Relaxed surfaces of ScPd5Au4 (Cmmm)

Miller indices refer to the conventional cell with roughly a = 4.1 Å, b = 19.6 Å, c = 4.1 Å. A slab's termination, or an adsorbate's site, needn't be the most stable one. Unless it was free, the lattice is the bulk crystal's, which may come from another functional.

A (010) slab (8 Au, 10 Pd and 2 Sc atoms), relaxed in r2SCAN:
20
Lattice="4.0124 0 0 0 4.0526 0 0 0 32.8085" pbc="T T F"
Au 0 0 7.434
Au 2.006 2.026 7.488
Pd 2.006 0 9.474
Pd 0 2.026 9.474
Sc 0 0 11.359
Pd 2.006 2.026 11.418
Pd 2.006 0 13.319
Pd 0 2.026 13.337
Au 2.006 2.026 15.319
Au 0 0 15.351
Au 2.006 0 17.49
Au 0 2.026 17.458
Pd 0 0 19.472
Pd 2.006 2.026 19.49
Pd 2.006 0 21.391
Sc 0 2.026 21.449
Pd 0 0 23.334
Pd 2.006 2.026 23.334
Au 2.006 0 25.32
Au 0 2.026 25.375

A (151) slab (20 Au, 25 Pd and 5 Sc atoms), relaxed in r2SCAN:
50
Lattice="5.7028 0 0 1.4968 12.2876 0 0 0 24.2833" pbc="T T F"
Au 1.497 0.906 7.403
Au 4.359 0.931 7.417
Au 5.793 3.432 7.442
Au 2.938 3.445 7.5
Pd 1.566 10.7 7.511
Pd 4.404 10.73 7.524
Pd 1.517 5.865 7.567
Pd 4.376 5.877 7.565
Pd 5.809 8.284 7.558
Sc 2.961 8.326 7.666
Au 2.933 1.752 9.841
Pd 2.947 6.628 9.822
Sc 5.801 6.613 9.802
Pd 1.528 9.041 9.808
Pd 4.386 9.027 9.804
Au 2.982 11.512 9.775
Au 5.83 11.501 9.796
Au 5.783 1.785 9.851
Pd 1.509 4.217 9.862
Pd 4.373 4.209 9.86
Au 0.07 0.087 12.14
Sc 2.937 4.962 12.142
Pd 5.788 4.962 12.142
Pd 1.515 7.352 12.102
Pd 4.368 7.357 12.11
Au 2.959 9.809 12.105
Au 5.804 9.838 12.143
Au 2.914 0.115 12.179
Pd 1.505 2.568 12.173
Pd 4.358 2.572 12.181
Pd 1.5 5.716 14.423
Pd 4.364 5.707 14.421
Au 5.793 8.139 14.432
Au 2.941 8.172 14.442
Pd 1.487 0.897 14.479
Pd 4.346 0.883 14.476
Pd 2.927 3.297 14.462
Sc 5.776 3.312 14.481
Au 1.54 10.711 14.487
Au 4.388 10.7 14.509
Sc 2.913 1.598 16.617
Pd 5.768 1.641 16.725
Pd 1.497 4.047 16.718
Pd 4.357 4.059 16.716
Au 2.935 6.48 16.783
Au 5.783 6.492 16.842
Pd 2.966 11.482 16.76
Pd 5.804 11.512 16.772
Au 1.515 8.994 16.867
Au 4.377 9.018 16.881
